Relaxed structures: Ni(111) on TiO2(001) (anatase structure)

The metal film is strained to fit the substrate, and the learned potential PET-MAD placed it. DFT then relaxed the substrate's upper half and the film's two nearest planes, with the rest of the film rigid.

The substrate's slab alone (48 O and 24 Ti atoms), relaxed in r2SCAN+rVV10:
72
Lattice="3.7757 7.5513 0 -7.5513 7.5513 0 0 0 27.0595" pbc="T T F"
O 0.001 1.686 5.5
O -3.775 5.462 5.5
O 0.001 5.462 5.5
O -3.775 9.238 5.5
O 0.001 9.238 5.5
O -3.775 13.013 5.5
Ti 0.001 0.037 6.056
Ti -3.775 3.813 6.056
Ti 0.001 3.813 6.056
Ti -3.775 7.588 6.056
Ti 0.001 7.588 6.056
Ti -3.775 11.364 6.056
O -1.887 3.582 6.418
O -5.663 7.357 6.418
O -1.887 7.357 6.418
O 1.888 7.357 6.418
O -5.663 11.133 6.418
O -1.887 11.133 6.418
O 0.001 0.092 7.98
O -3.775 3.867 7.98
O 0.001 3.867 7.98
O -3.775 7.643 7.98
O 0.001 7.643 7.98
O -3.775 11.419 7.98
Ti -1.887 3.743 8.373
Ti -5.662 7.518 8.373
Ti -1.887 7.518 8.373
Ti 1.889 7.518 8.373
Ti -5.662 11.294 8.373
Ti -1.887 11.294 8.373
O -1.888 1.888 8.783
O -5.663 5.663 8.783
O -1.888 5.663 8.783
O 1.888 5.664 8.783
O -5.663 9.439 8.783
O -1.888 9.439 8.783
O -1.888 3.776 10.367
O 1.888 3.776 10.367
O -5.663 7.551 10.367
O -1.888 7.551 10.367
O 1.888 7.551 10.367
O -1.888 11.327 10.367
Ti -1.888 5.63 10.777
Ti 1.888 5.63 10.777
Ti -5.663 9.406 10.777
Ti -1.888 9.406 10.777
Ti 1.888 9.406 10.777
Ti -1.888 13.181 10.777
O 0 1.979 11.169
O -3.775 5.755 11.169
O 0 5.755 11.169
O -3.776 9.531 11.169
O 0 9.531 11.169
O -3.775 13.306 11.169
O -1.887 5.468 12.731
O 1.888 5.468 12.731
O -5.663 9.244 12.731
O -1.887 9.244 12.731
O 1.888 9.244 12.731
O -1.887 13.02 12.731
Ti 0 1.923 13.093
Ti -3.775 5.699 13.093
Ti 0 5.699 13.093
Ti -3.775 9.474 13.093
Ti 0 9.474 13.093
Ti -3.775 13.25 13.093
O 0.001 3.572 13.649
O -3.775 7.348 13.649
O 0.001 7.348 13.649
O -3.775 11.124 13.649
O 0.001 11.124 13.649
O -3.775 14.899 13.649

The strained film alone (68 Ni atoms), relaxed in r2SCAN+rVV10:
68
Lattice="3.7757 7.5513 0 -7.5513 7.5513 0 0 0 27.0595" pbc="T T F"
Ni -1.47 2.3 15.896
Ni 0.085 4.077 15.896
Ni -2.358 4.521 15.896
Ni -4.801 4.966 15.896
Ni 1.64 5.854 15.896
Ni -0.803 6.298 15.896
Ni -3.247 6.742 15.896
Ni -5.69 7.187 15.896
Ni 3.194 7.631 15.896
Ni 0.751 8.075 15.896
Ni -1.692 8.519 15.896
Ni -4.135 8.963 15.896
Ni -6.578 9.408 15.896
Ni -0.137 10.296 15.896
Ni -2.58 10.74 15.896
Ni -5.023 11.184 15.896
Ni -3.469 12.961 15.896
Ni -0.133 2.703 17.898
Ni -2.576 3.147 17.898
Ni 1.422 4.48 17.898
Ni -1.021 4.924 17.898
Ni -3.464 5.368 17.898
Ni 2.977 6.256 17.898
Ni 0.533 6.701 17.898
Ni -1.91 7.145 17.898
Ni -4.353 7.589 17.898
Ni -6.796 8.033 17.898
Ni 2.088 8.477 17.898
Ni -0.355 8.921 17.898
Ni -2.798 9.366 17.898
Ni -5.241 9.81 17.898
Ni -1.243 11.143 17.898
Ni -3.686 11.587 17.898
Ni -2.132 13.364 17.898
Ni -0.352 1.325 19.911
Ni 1.203 3.102 19.911
Ni -1.24 3.546 19.911
Ni -3.683 3.991 19.911
Ni 0.315 5.323 19.911
Ni -2.128 5.767 19.911
Ni -4.572 6.212 19.911
Ni 1.869 7.1 19.911
Ni -0.574 7.544 19.911
Ni -3.017 7.988 19.911
Ni -5.46 8.433 19.911
Ni 0.981 9.321 19.911
Ni -1.462 9.765 19.911
Ni -3.905 10.209 19.911
Ni -2.351 11.986 19.911
Ni -4.794 12.43 19.911
Ni -3.239 14.207 19.911
Ni -1.462 2.214 21.913
Ni 0.093 3.991 21.913
Ni -2.351 4.435 21.913
Ni -4.794 4.879 21.913
Ni 1.647 5.767 21.913
Ni -0.796 6.212 21.913
Ni -3.239 6.656 21.913
Ni -5.682 7.1 21.913
Ni 3.202 7.544 21.913
Ni 0.759 7.988 21.913
Ni -1.684 8.433 21.913
Ni -4.127 8.877 21.913
Ni -6.57 9.321 21.913
Ni -0.13 10.209 21.913
Ni -2.573 10.654 21.913
Ni -5.016 11.098 21.913
Ni -3.461 12.875 21.913
